Relaxed structures from a DFT study of interstitial H near the interface of Si3N4 on the polar faces of Al0.25Ga0.75N

They can include metastable forms and reference structures, such as a clean host or a free molecule. Learned potentials proposed many of the starting structures, and made any amorphous part.

A periodic cell (Al20Ga55H22N146Si50, charge -1), relaxed in HSE06:
293
Lattice="11.4786 0 0 -0.4415 11.4701 0 -0.3003 -0.2072 23.7841" pbc="T T T"
H 7.288 10.328 0.02
N 10.204 1.2 0.479
N 0.043 6.628 0.541
N 9.18 4.408 0.674
N 7 1.98 0.805
N 3.841 2.716 0.831
N 0.756 3.519 0.842
N 6.098 5.026 0.757
N 2.13 8.9 0.844
N 10.569 9.681 0.827
N 4.318 11.075 0.776
N 8.311 7.373 0.915
N 5.25 8.041 0.911
N 1.644 0.415 0.966
N 3.106 5.806 0.967
N 7.477 10.422 1.006
Ga 8.754 2.498 1.238
Ga 10.145 7.857 1.33
Al 9.257 10.97 1.316
Ga 6.546 0.275 1.426
Ga 3.374 0.894 1.429
Al 0.411 1.677 1.357
Ga 5.695 3.193 1.391
Ga 10.956 4.871 1.391
Ga 7.84 5.573 1.434
Al 4.773 6.266 1.447
Ga 1.792 7.05 1.37
Al 0.845 10.187 1.422
Ga 2.585 4.092 1.453
Ga 6.994 8.632 1.538
Ga 3.908 9.329 1.493
N 9.232 10.937 3.235
N 0.363 1.756 3.273
N 8.798 2.516 3.251
N 10.968 4.846 3.306
N 10.106 7.841 3.292
N 0.866 10.074 3.329
N 6.534 0.206 3.373
N 3.502 0.955 3.379
N 5.669 3.323 3.354
N 2.581 4.054 3.402
N 7.831 5.547 3.361
N 4.835 6.329 3.369
N 1.739 7.113 3.367
N 6.954 8.614 3.448
N 3.904 9.32 3.419
Ga 1.694 0.447 3.91
Ga 10.102 1.243 3.939
Ga 7.005 2.014 3.927
Ga 9.207 4.287 3.948
Al 3.049 5.83 3.912
Ga 10.551 9.647 3.93
Ga 3.911 2.755 3.984
Ga 0.808 3.522 3.961
Al 6.095 5.056 3.973
Ga -0.028 6.608 3.986
Ga 8.334 7.341 3.975
Al 5.222 8.078 4.012
Al 2.145 8.853 3.995
Ga 7.459 10.434 3.97
Ga 4.351 11.143 4.033
N 3.007 5.846 5.839
N 1.7 0.462 5.884
N 10.1 1.228 5.89
N 6.994 1.958 5.901
N 3.903 2.75 5.924
N 0.779 3.547 5.915
N 9.254 4.299 5.897
N 6.111 5.043 5.858
N -0.026 6.56 5.933
N 8.337 7.358 5.91
N 5.199 8.128 5.891
N 2.17 8.851 5.895
N 10.538 9.651 5.88
N 7.427 10.454 5.92
N 4.375 11.129 5.982
Al 6.553 0.212 6.534
Ga 8.767 2.498 6.517
Ga 5.674 3.258 6.535
Ga 2.579 4.055 6.513
Al 10.984 4.805 6.516
Ga 7.877 5.556 6.501
Ga 4.778 6.321 6.519
Al 1.727 7.092 6.486
Ga 10.116 7.87 6.529
Ga 6.98 8.644 6.51
Al 3.901 9.364 6.522
Ga 0.837 10.147 6.544
Ga 9.214 10.918 6.544
Ga 3.459 0.965 6.559
Ga 0.388 1.738 6.551
N 6.542 0.215 8.437
N 10.987 4.799 8.405
N 7.828 5.55 8.435
N 1.73 7.091 8.373
N 3.93 9.328 8.408
N 3.429 1.002 8.517
N 0.418 1.706 8.516
N 8.762 2.5 8.458
N 5.637 3.283 8.491
N 2.624 4.013 8.466
N 4.831 6.316 8.478
N 10.105 7.903 8.464
N 6.948 8.626 8.452
N 0.85 10.191 8.51
N 9.212 10.917 8.491
Ga 9.203 4.309 9.037
Ga -0.034 6.604 9.03
Ga 8.315 7.356 9.022
Al 5.225 8.091 9.041
Ga 10.094 1.235 9.119
Ga 6.985 1.996 9.101
Al 3.901 2.759 9.102
Ga 0.849 3.533 9.102
Al 6.108 5.032 9.06
Ga 3.024 5.817 9.101
Ga 2.161 8.854 9.104
Ga 7.432 10.408 9.098
Ga 4.314 11.132 9.066
Al 1.72 0.458 9.156
Ga 10.558 9.685 9.177
N 8.338 7.376 10.927
N 5.209 8.086 10.928
N 3.901 2.765 10.998
N 9.199 4.309 10.959
N 6.127 4.997 10.952
N 2.965 5.845 11.047
N -0.012 6.646 10.952
N 4.265 11.046 11.002
N 1.686 0.467 11.068
N 10.081 1.297 11.068
N 7.04 1.976 11.068
N 0.829 3.535 11.062
N 2.185 8.802 11.055
N 7.438 10.41 11.06
N 10.549 9.733 11.162
Ga 10.975 4.87 11.532
Ga 6.465 0.162 11.608
Al 0.376 1.76 11.614
Al 8.788 2.577 11.598
Ga 5.666 3.222 11.643
Ga 7.86 5.616 11.593
Ga 4.781 6.269 11.574
Ga 10.097 7.894 11.604
Ga 6.981 8.593 11.581
Al 3.919 9.266 11.623
Ga 3.473 0.965 11.696
Al 1.673 7.085 11.7
Ga 2.595 4.056 11.787
Ga 0.93 10.113 11.827
Ga 9.155 11.02 11.769
H 0.343 1.898 13.168
H -0.332 11.304 13.244
H 3.719 1.119 13.287
N 6.056 -0.005 13.43
N 8.906 2.95 13.405
N 10.796 5.204 13.454
N 8.077 5.774 13.5
N 4.987 6.088 13.471
N 9.985 7.82 13.497
N 6.96 8.261 13.463
N 1.388 7.203 13.571
N 4.04 8.698 13.576
N 5.537 3.116 13.718
N 2.923 4.242 13.669
N 8.975 0.009 13.828
N 1.565 9.874 13.769
H -0.024 4.544 13.904
Si 9.148 4.571 13.942
H 6.505 3.349 13.962
Si 8.391 7.414 14.02
H 4.278 9.629 13.955
Si -0.212 6.85 14.123
Si 5.463 7.603 14.058
Si 4.523 4.622 14.213
H 0.405 2.703 14.316
Si 2.345 8.432 14.363
H 9.241 10.969 14.397
Si 5.518 1.311 14.466
Si 0.462 10.911 14.465
Si 6.912 11.191 14.502
Si 8.783 1.734 14.595
N 0.512 3.431 15.035
Si 2.159 3.845 15.147
N 7.196 1.383 15.154
N 1.376 0.855 15.317
N 9.191 4.339 15.61
N 10.649 10.602 15.592
N 3.309 2.618 15.71
N 8.471 7.861 15.724
N 4.609 0.398 15.786
N 10.04 1.844 15.792
N 5.668 7.638 15.767
N 6.575 10.162 15.793
N 4.668 4.744 15.94
N -0.374 6.79 15.871
Si 10.59 3.461 16.047
N 2.768 8.131 16.053
Si -0.181 0.786 16.193
Si 2.885 1.022 16.169
H 9.05 5.144 16.204
N 1.957 5.234 16.258
Si 7.027 8.575 16.298
Si 4.463 3.243 16.828
Si 9.846 7.632 16.752
Si 4.343 7.924 16.762
Si 5.261 10.839 16.792
H 6.378 2.014 16.915
Si 0.504 5.743 17.01
Si 3.451 5.351 17.059
N 1.514 10.371 17.062
Si -0.133 10.228 17.155
N 11.052 4.215 17.487
Si 2.561 9.247 17.535
N 4.315 9.532 17.461
N 5.656 2.309 17.578
H 6.828 6.065 17.698
N 2.518 1.379 17.806
N 10.46 8.933 17.774
N -0.178 0.331 17.873
N 9.421 6.471 17.942
N 4.057 6.668 17.946
N 6.863 0.104 18.039
N 7.115 8.753 18.013
N 3.486 3.974 18.063
H 2.108 0.59 18.279
N 0.636 6.716 18.459
H 8.732 2.151 18.576
Si 7.956 6.012 18.643
Si 7.39 10.345 18.733
Si 2.642 2.729 18.81
Si 10.066 3.889 18.926
Si 5.919 1.259 19.002
N 9.639 2.211 19.028
N 8.36 4.441 19.19
Si 10.589 6.52 19.226
Si 10.362 0.677 19.28
N 2.174 8.794 19.262
N 8.993 10.649 19.362
Si 10.164 9.302 19.453
Si 6.512 8.117 19.568
Si 4.278 6.269 19.668
N 4.987 -0.065 19.823
Si 1.629 7.24 19.811
N 1.278 3.025 19.851
N 3.783 2.3 20.006
N 5.429 4.902 20.027
N 10.928 4.985 19.953
N 7.516 6.86 20.105
N 4.91 7.909 20.128
N 6.394 2.485 20.209
N 2.579 5.832 20.154
N 9.917 7.787 20.161
N 6.647 9.745 20.173
Si 7.102 4.061 20.277
N 2.153 0.304 20.394
N 0.002 9.88 20.449
Si 1.741 10.043 20.439
Si 1.124 4.653 20.481
Si 4.892 3.362 20.6
Si 3.78 0.735 20.666
Si 4.796 9.732 20.658
Si 1.133 1.585 20.919
N 10.995 0.919 21.016
H -0.363 10.686 20.966
Si 8.713 7.383 21.309
N 0.705 7.348 21.421
H 0.167 8.212 21.355
N 3.165 9.882 21.546
Si 7.28 10.083 21.764
N 8.385 0.271 22.022
N 7.355 4.317 22.024
N 0.776 4.822 22.198
N 9.55 6.032 22.218
N 8.215 8.737 22.186
H 7.576 0.817 22.331
N 4.089 0.941 22.344
N 4.52 3.64 22.265
N 5.555 10.146 22.263
Si 9.821 1.248 22.371
N 1.674 2.288 22.409
N 10.114 3.029 22.389
H 5.474 6.138 22.389
Si -0.166 6.233 22.496
Si 8.963 4.404 22.679
Si 5.773 4.745 22.78
Si 4.073 10.826 22.807
Si 3.432 2.411 22.89
Si 0.373 3.341 22.9
H 1.9 8.683 23.608
H 10.217 9.455 23.589
H 7.962 7.335 23.69
H 4.98 7.889 23.676

A periodic cell (Al20Ga55H21N146Si50), relaxed in r2SCAN:
292
Lattice="11.4786 0 0 -0.4415 11.4701 0 -0.3003 -0.2072 23.7841" pbc="T T T"
H 7.272 10.315 0.02
N 10.198 1.201 0.475
N 0.043 6.633 0.543
N 9.175 4.409 0.684
N 6.99 1.981 0.78
N 3.833 2.716 0.839
N 0.75 3.523 0.842
N 6.091 5.028 0.773
N 2.126 8.899 0.841
N 10.563 9.681 0.82
N 4.304 11.079 0.779
N 1.636 0.417 0.941
N 3.103 5.806 0.943
N 8.304 7.371 0.921
N 5.244 8.042 0.911
N 7.468 10.423 1.005
Ga 8.74 2.499 1.248
Ga 10.14 7.859 1.336
Al 9.25 10.968 1.315
Ga 6.538 0.279 1.427
Ga 3.358 0.894 1.442
Al 0.406 1.679 1.358
Ga 5.69 3.188 1.403
Ga 10.952 4.873 1.406
Ga 1.793 7.049 1.379
Al 0.84 10.189 1.414
Ga 2.581 4.099 1.461
Ga 7.836 5.573 1.452
Al 4.763 6.27 1.454
Ga 6.987 8.633 1.546
Ga 3.902 9.33 1.498
N 9.227 10.938 3.231
N 0.358 1.754 3.272
N 8.79 2.515 3.253
N 10.965 4.846 3.315
N 10.103 7.842 3.294
N 0.861 10.076 3.323
N 6.528 0.206 3.371
N 3.491 0.954 3.385
N 5.663 3.32 3.359
N 2.576 4.057 3.406
N 7.826 5.547 3.373
N 4.824 6.328 3.374
N 1.736 7.112 3.373
N 3.897 9.32 3.422
N 6.948 8.613 3.452
Ga 1.684 0.445 3.926
Ga 10.098 1.241 3.945
Ga 6.998 2.013 3.938
Al 3.042 5.828 3.932
Ga 10.547 9.65 3.933
Ga 3.903 2.753 3.992
Ga 0.805 3.517 3.971
Ga 9.202 4.285 3.958
Al 6.087 5.056 3.979
Ga -0.033 6.609 3.997
Ga 8.333 7.343 3.983
Al 5.217 8.078 4.019
Al 2.137 8.856 4
Ga 7.456 10.434 3.973
Ga 4.345 11.143 4.038
N 1.693 0.459 5.896
N 10.096 1.226 5.895
N 6.988 1.956 5.906
N 3.896 2.75 5.932
N 0.775 3.543 5.923
N 9.252 4.298 5.906
N 6.107 5.041 5.863
N 2.999 5.842 5.854
N -0.031 6.558 5.946
N 8.336 7.359 5.917
N 5.192 8.128 5.897
N 2.164 8.851 5.9
N 10.535 9.651 5.882
N 7.422 10.455 5.922
N 4.37 11.128 5.987
Al 6.549 0.211 6.54
Ga 8.762 2.496 6.523
Ga 5.67 3.257 6.542
Ga 2.57 4.049 6.529
Al 10.982 4.801 6.529
Ga 7.874 5.556 6.505
Ga 4.775 6.318 6.524
Al 1.721 7.094 6.498
Ga 10.113 7.874 6.54
Ga 6.978 8.644 6.514
Al 3.894 9.365 6.529
Ga 3.454 0.962 6.567
Ga 0.382 1.737 6.564
Ga 0.829 10.143 6.555
Ga 9.21 10.915 6.55
N 6.538 0.213 8.441
N 10.992 4.79 8.423
N 7.827 5.551 8.439
N 1.726 7.092 8.386
N 3.923 9.327 8.417
N 3.423 0.999 8.526
N 0.414 1.699 8.53
N 8.759 2.497 8.463
N 5.632 3.281 8.498
N 2.612 4.003 8.489
N 4.829 6.313 8.482
N 10.107 7.911 8.481
N 6.947 8.626 8.456
N 0.843 10.187 8.525
N 9.21 10.913 8.496
Ga 9.199 4.307 9.037
Ga -0.04 6.602 9.034
Ga 8.316 7.358 9.023
Al 5.224 8.089 9.035
Ga 10.087 1.227 9.131
Ga 6.982 1.993 9.105
Al 3.899 2.753 9.11
Ga 0.841 3.514 9.138
Al 6.108 5.029 9.058
Ga 3.022 5.811 9.095
Ga 2.154 8.855 9.112
Ga 7.431 10.41 9.106
Ga 4.312 11.134 9.074
Al 1.716 0.452 9.164
Ga 10.551 9.698 9.208
N 8.345 7.378 10.932
N 5.211 8.083 10.921
N 3.903 2.76 11.008
N 9.194 4.309 10.959
N 6.129 4.997 10.952
N 2.966 5.838 11.043
N -0.018 6.64 10.957
N 4.261 11.049 11.01
N 1.68 0.45 11.079
N 10.073 1.29 11.067
N 7.04 1.978 11.075
N 0.819 3.494 11.138
N 2.18 8.801 11.081
N 7.431 10.411 11.059
N 10.548 9.759 11.222
Ga 10.965 4.862 11.531
Ga 6.465 0.165 11.615
Al 8.792 2.569 11.593
Ga 5.67 3.222 11.638
Ga 7.863 5.616 11.588
Ga 4.785 6.27 11.56
Ga 10.1 7.907 11.607
Ga 6.986 8.601 11.565
Al 3.93 9.269 11.605
Ga 3.464 0.961 11.718
Al 0.351 1.701 11.653
Al 1.67 7.066 11.676
Ga 2.606 4.051 11.786
Ga 0.934 10.117 11.833
Ga 9.113 11.041 11.87
H 0.266 1.51 13.238
H 3.601 1.102 13.287
N 6.053 0.004 13.442
N 8.967 2.943 13.395
N 10.797 5.202 13.462
N 8.083 5.771 13.505
N 5.008 6.106 13.46
N 10 7.827 13.508
N 6.982 8.278 13.454
N 1.399 7.146 13.553
N 4.063 8.688 13.56
N 8.987 0.022 13.748
N 5.576 3.138 13.744
N 2.951 4.277 13.665
N 1.587 9.82 13.805
H -0.01 4.537 13.872
Si 9.147 4.557 13.944
H 4.272 9.628 13.942
H 6.55 3.395 13.952
Si 8.398 7.416 14.006
Si 5.494 7.614 14.045
Si -0.21 6.838 14.119
Si 4.556 4.653 14.217
H 0.441 2.657 14.288
Si 2.397 8.33 14.312
Si 6.99 11.179 14.443
Si 5.658 1.344 14.478
Si 8.868 1.645 14.507
N 0.553 3.375 15.02
H 9.866 10.499 14.96
Si 2.171 3.903 15.125
Si 0.963 10.603 15.098
N 7.284 1.381 15.161
N 1.539 0.79 15.409
N 10.702 10.652 15.537
N 9.197 4.328 15.614
N 3.364 2.749 15.724
N 8.473 7.875 15.715
N 4.669 0.479 15.789
N 10.101 1.824 15.769
N 5.694 7.653 15.759
N 6.594 10.184 15.777
N -0.382 6.794 15.876
Si 10.601 3.455 16.027
N 4.707 4.845 15.951
N 2.809 8.049 16.01
Si -0.064 0.868 16.165
Si 3.052 1.188 16.161
H 9.057 5.129 16.214
N 1.947 5.256 16.253
Si 7.035 8.602 16.29
N 1.275 10.014 16.741
Si 4.544 3.357 16.848
Si 9.801 7.574 16.753
Si 4.378 7.932 16.75
Si 5.284 10.869 16.769
H 6.434 2.083 16.929
Si 0.496 5.749 17.01
Si 3.441 5.402 17.057
Si -0.345 10.195 17.206
Si 2.515 9.163 17.45
N 4.245 9.584 17.382
N 11.069 4.206 17.471
N 5.706 2.381 17.588
H 6.808 6.045 17.696
N 2.598 1.361 17.801
N 10.286 8.922 17.795
N -0.137 0.316 17.862
N 6.858 0.127 18.035
N 9.395 6.435 17.95
N 4.051 6.71 17.957
N 7.083 8.773 18.009
N 3.495 4.016 18.064
H 2.099 0.605 18.242
H 8.777 2.128 18.438
N 0.6 6.75 18.447
Si 7.922 5.99 18.654
Si 7.369 10.364 18.737
Si 2.672 2.746 18.802
Si 10.059 3.887 18.91
Si 5.923 1.283 19.01
N 9.642 2.202 18.97
N 8.354 4.428 19.203
Si 10.565 6.509 19.233
N 2.1 8.856 19.185
Si 10.357 0.689 19.29
N 8.979 10.676 19.361
Si 10.099 9.296 19.511
Si 6.501 8.13 19.574
Si 4.273 6.282 19.679
N 4.978 -0.055 19.811
N 1.293 3.033 19.826
Si 1.602 7.271 19.797
N 10.926 4.976 19.937
N 3.803 2.313 19.995
N 5.424 4.908 20.025
N 2.562 5.866 20.133
N 7.496 6.866 20.105
N 4.893 7.93 20.127
N 6.396 2.48 20.239
N 9.898 7.77 20.177
N 6.641 9.759 20.177
Si 7.11 4.045 20.302
N 2.141 0.323 20.367
N -0.03 9.895 20.446
Si 1.719 10.067 20.439
Si 1.122 4.658 20.476
Si 4.893 3.377 20.62
Si 3.776 0.748 20.657
Si 4.782 9.743 20.659
Si 1.128 1.603 20.913
N 10.987 0.942 20.997
H -0.388 10.71 20.962
Si 8.691 7.374 21.33
N 0.703 7.374 21.419
H 0.159 8.235 21.38
N 3.137 9.88 21.531
Si 7.259 10.099 21.777
N 8.366 0.288 22.015
N 7.348 4.324 22.04
N 0.773 4.833 22.189
N 9.546 6.033 22.221
N 8.21 8.753 22.177
H 7.562 0.833 22.348
N 4.07 0.944 22.335
N 4.508 3.652 22.276
N 5.529 10.152 22.263
Si 9.804 1.26 22.384
N 1.667 2.3 22.399
N 10.108 3.039 22.381
H 5.475 6.144 22.401
Si -0.162 6.246 22.51
Si 8.957 4.407 22.695
Si 5.765 4.754 22.806
Si 4.048 10.83 22.816
Si 3.424 2.416 22.904
Si 0.37 3.353 22.904
H 1.901 8.67 23.604
H 10.21 9.45 23.58
H 7.946 7.318 23.694
H 4.973 7.892 23.674
